Relaxed crystal structures

NaLiPdSe2 (Cmc21), relaxed in r2SCAN+rVV10:
{"group": "Cmc2_1", "cell": {"a": 3.697, "b": 10.491, "c": 10.27}, "sites": [["Na", "4a", 0, 0.1735, 0], ["Li", "4a", 0, 0.4358, 0.2251], ["Pd", "4a", 0, 0.1424, 0.3361], ["Se", "4a", 0, 0.2538, 0.714], ["Se", "4a", 0, 0.458, 0.9596]]}

Tl4HgPdSe4 (I-4), relaxed in r2SCAN+rVV10:
{"group": "I-4", "cell": {"a": 8.555, "c": 7.7}, "sites": [["Pd", "2a", 0, 0, 0], ["Hg", "2c", 0, 0.5, 0.25], ["Se", "8g", 0.2862, 0.9497, 1.003], ["Tl", "8g", 0.4023, 0.2755, 0.1152]]}

RbAgPdSe2 (P21/m), relaxed in r2SCAN+rVV10:
{"group": "P2_1/m", "cell": {"a": 7.532, "b": 3.726, "c": 9.03, "beta": 102.35}, "sites": [["Rb", "2e", 0.2275, 0.25, 0.4305], ["Ag", "2e", 0.8477, 0.25, 0.9577], ["Pd", "2e", 0.6709, 0.25, 0.2086], ["Se", "2e", 0.1078, 0.25, 0.7893], ["Se", "2e", 0.5347, 0.25, 0.765]]}

Na2PdTe2 (Cmc21), relaxed in r2SCAN+rVV10:
{"group": "Cmc2_1", "cell": {"a": 3.951, "b": 11.344, "c": 11.975}, "sites": [["Na", "4a", 0, 0.1744, 0], ["Na", "4a", 0, 0.4424, 0.2337], ["Pd", "4a", 0, 0.1384, 0.3496], ["Te", "4a", 0, 0.2747, 0.727], ["Te", "4a", 0, 0.449, 0.9719]]}

KNaPdTe2 (Cmc21), relaxed in r2SCAN+rVV10:
{"group": "Cmc2_1", "cell": {"a": 4.005, "b": 12.108, "c": 12.218}, "sites": [["K", "4a", 0, 0.1724, 0], ["Na", "4a", 0, 0.4431, 0.2219], ["Pd", "4a", 0, 0.1379, 0.3416], ["Te", "4a", 0, 0.2742, 0.7282], ["Te", "4a", 0, 0.4483, 0.9556]]}

Na4PdPtTe4 (Pmc21), relaxed in r2SCAN+rVV10:
{"group": "Pmc2_1", "cell": {"a": 3.936, "b": 11.365, "c": 11.975}, "sites": [["Na", "2a", 0, 0.1738, 0], ["Na", "2b", 0.5, 0.6735, -0.0013], ["Na", "2a", 0, 0.4446, 0.2376], ["Na", "2b", 0.5, 0.9445, 0.2384], ["Pd", "2a", 0, 0.1397, 0.3532], ["Pt", "2b", 0.5, 0.6394, 0.3515], ["Te", "2a", 0, 0.274, 0.7291], ["Te", "2b", 0.5, 0.7739, 0.7297], ["Te", "2a", 0, 0.4463, 0.9747], ["Te", "2b", 0.5, 0.9473, 0.9764]]}

CsNaPdTe2 (Cmc21), relaxed in r2SCAN+rVV10:
{"group": "Cmc2_1", "cell": {"a": 4.051, "b": 12.786, "c": 13.087}, "sites": [["Cs", "4a", 0, 0.1652, 0], ["Na", "4a", 0, 0.4379, 0.2212], ["Pd", "4a", 0, 0.1475, 0.3295], ["Te", "4a", 0, 0.266, 0.728], ["Te", "4a", 0, 0.4397, 0.9295]]}

Na3Pd2AuSe4 (Cm), relaxed in r2SCAN:
{"group": "Cm", "cell": {"a": 15.056, "b": 3.697, "c": 9.104, "beta": 82.05}, "sites": [["Na", "2a", 0.175, 0, 0.99], ["Na", "2a", 0.7641, 0, 0.4202], ["Na", "2a", 0.5372, 0, 0.5573], ["Au", "2a", 0.3853, 0, 0.0382], ["Pd", "2a", 0.0156, 0, 0.2681], ["Pd", "2a", 0.7708, 0, 0.7339], ["Se", "2a", 0.3725, 0, 0.7771], ["Se", "2a", 0.4055, 0, 0.2977], ["Se", "2a", 0.6256, 0, 0.238], ["Se", "2a", 0.1717, 0, 0.6706]]}

Na3AgPd2Te4 (Cm), relaxed in r2SCAN:
{"group": "Cm", "cell": {"a": 11.558, "b": 3.956, "c": 11.486, "beta": 91.07}, "sites": [["Na", "2a", 0.174, 0, 0.995], ["Na", "2a", 0.8198, 0, 0.4778], ["Na", "2a", 0.553, 0, 0.7215], ["Ag", "2a", 0.4409, 0, 0.2207], ["Pd", "2a", 0.1335, 0, 0.3217], ["Pd", "2a", 0.8585, 0, 0.8498], ["Te", "2a", 0.4515, 0, 0.974], ["Te", "2a", 0.543, 0, 0.4454], ["Te", "2a", 0.7377, 0, 0.2083], ["Te", "2a", 0.2718, 0, 0.7199]]}

Na3AgPdPtSe4 (Pmn21), relaxed in r2SCAN+rVV10:
{"group": "Pmn2_1", "cell": {"a": 3.685, "b": 10.913, "c": 10.59}, "sites": [["Na", "2a", 0, 0.9249, 0], ["Na", "2a", 0, 0.5743, 0.5007], ["Na", "2a", 0, 0.3027, 0.7259], ["Ag", "2a", 0, 0.1768, 0.2291], ["Pd", "2a", 0, 0.8872, 0.3569], ["Pt", "2a", 0, 0.6091, 0.83], ["Se", "2a", 0, 0.0261, 0.7256], ["Se", "2a", 0, 0.4938, 0.2163], ["Se", "2a", 0, 0.2035, 0.9827], ["Se", "2a", 0, 0.2935, 0.4496]]}

Na3AgPd2Te4 (Pmn21), relaxed in r2SCAN+rVV10:
{"group": "Pmn2_1", "cell": {"a": 3.957, "b": 11.961, "c": 10.915}, "sites": [["Na", "2a", 0, 0.9228, -0.0072], ["Na", "2a", 0, 0.5762, 0.5], ["Na", "2a", 0, 0.2976, 0.7294], ["Ag", "2a", 0, 0.1432, 0.2493], ["Pd", "2a", 0, 0.8853, 0.3661], ["Pd", "2a", 0, 0.6007, 0.8261], ["Te", "2a", 0, 0.0363, 0.7258], ["Te", "2a", 0, 0.5041, 0.214], ["Te", "2a", 0, 0.1993, 0.9991], ["Te", "2a", 0, 0.2941, 0.437]]}

Na7AgPd4Te8 (Cm), relaxed in r2SCAN+rVV10:
{"group": "Im", "cell": {"a": 11.301, "b": 3.945, "c": 23.457, "beta": 90.47}, "sites": [["Na", "2a", 0.174, 0, 0.9975], ["Na", "2a", 0.8251, 0, 0.2425], ["Na", "2a", 0.1757, 0, 0.496], ["Na", "2a", 0.8283, 0, 0.7435], ["Na", "2a", 0.5587, 0, 0.361], ["Na", "2a", 0.4472, 0, 0.6121], ["Na", "2a", 0.5563, 0, 0.865], ["Ag", "2a", 0.4435, 0, 0.1136], ["Pd", "2a", 0.1304, 0, 0.6631], ["Pd", "2a", 0.8619, 0, 0.9195], ["Pd", "2a", 0.1459, 0, 0.1697], ["Pd", "2a", 0.861, 0, 0.427], ["Te", "2a", 0.4504, 0, 0.9896], ["Te", "2a", 0.5476, 0, 0.2269], ["Te", "2a", 0.4518, 0, 0.4813], ["Te", "2a", 0.5537, 0, 0.7312], ["Te", "2a", 0.7283, 0, 0.1048], ["Te", "2a", 0.2724, 0, 0.3575], ["Te", "2a", 0.7397, 0, 0.6085], ["Te", "2a", 0.2777, 0, 0.862]]}

Na7AgPd4Te8 (Pmn21), relaxed in r2SCAN:
{"group": "Pmn2_1", "cell": {"a": 3.962, "b": 22.88, "c": 11.822}, "sites": [["Na", "2a", 0, 0.4631, -0.0076], ["Na", "2a", 0, 0.9621, 0.0061], ["Na", "2a", 0, 0.2831, 0.4894], ["Na", "2a", 0, 0.7895, 0.5], ["Na", "2a", 0, 0.1492, 0.7369], ["Na", "2a", 0, 0.5974, 0.2257], ["Na", "2a", 0, 0.6553, 0.7255], ["Ag", "2a", 0, 0.0928, 0.2359], ["Pd", "2a", 0, 0.443, 0.3425], ["Pd", "2a", 0, 0.9471, 0.3657], ["Pd", "2a", 0, 0.3028, 0.8418], ["Pd", "2a", 0, 0.8133, 0.8343], ["Te", "2a", 0, 0.0095, 0.7381], ["Te", "2a", 0, 0.5123, 0.7207], ["Te", "2a", 0, 0.2358, 0.2186], ["Te", "2a", 0, 0.7424, 0.2204], ["Te", "2a", 0, 0.098, 0.9888], ["Te", "2a", 0, 0.6018, 0.9642], ["Te", "2a", 0, 0.1454, 0.4606], ["Te", "2a", 0, 0.6517, 0.4627]]}

Na7AgPd4Te7Se (Cm), relaxed in r2SCAN+rVV10:
{"group": "Im", "cell": {"a": 11.269, "b": 3.917, "c": 23.122, "beta": 90.42}, "sites": [["Na", "2a", 0.174, 0, 0.9975], ["Na", "2a", 0.8399, 0, 0.2404], ["Na", "2a", 0.1748, 0, 0.4949], ["Na", "2a", 0.818, 0, 0.7445], ["Na", "2a", 0.5565, 0, 0.3597], ["Na", "2a", 0.4498, 0, 0.6154], ["Na", "2a", 0.5514, 0, 0.8569], ["Ag", "2a", 0.4449, 0, 0.1124], ["Pd", "2a", 0.1348, 0, 0.6622], ["Pd", "2a", 0.861, 0, 0.9189], ["Pd", "2a", 0.1385, 0, 0.173], ["Pd", "2a", 0.8592, 0, 0.4253], ["Te", "2a", 0.45, 0, 0.9886], ["Te", "2a", 0.5477, 0, 0.2257], ["Te", "2a", 0.4522, 0, 0.4816], ["Se", "2a", 0.5509, 0, 0.7294], ["Te", "2a", 0.7347, 0, 0.1034], ["Te", "2a", 0.2685, 0, 0.3565], ["Te", "2a", 0.735, 0, 0.6118], ["Te", "2a", 0.2755, 0, 0.8589]]}

Na7AgPd4Te7Se (Cm), relaxed in r2SCAN:
{"group": "Im", "cell": {"a": 11.451, "b": 3.934, "c": 23.257, "beta": 90.44}, "sites": [["Na", "2a", 0.174, 0, 0.9975], ["Na", "2a", 0.8365, 0, 0.2395], ["Na", "2a", 0.1763, 0, 0.4957], ["Na", "2a", 0.8117, 0, 0.7443], ["Na", "2a", 0.5563, 0, 0.3579], ["Na", "2a", 0.4474, 0, 0.6141], ["Na", "2a", 0.5505, 0, 0.8563], ["Ag", "2a", 0.439, 0, 0.1115], ["Pd", "2a", 0.1337, 0, 0.662], ["Pd", "2a", 0.8607, 0, 0.918], ["Pd", "2a", 0.1326, 0, 0.1731], ["Pd", "2a", 0.8594, 0, 0.4262], ["Te", "2a", 0.4496, 0, 0.9888], ["Te", "2a", 0.5426, 0, 0.223], ["Te", "2a", 0.4521, 0, 0.4797], ["Se", "2a", 0.5459, 0, 0.7288], ["Te", "2a", 0.7342, 0, 0.1045], ["Te", "2a", 0.2675, 0, 0.3568], ["Te", "2a", 0.7285, 0, 0.6128], ["Te", "2a", 0.2763, 0, 0.8604]]}
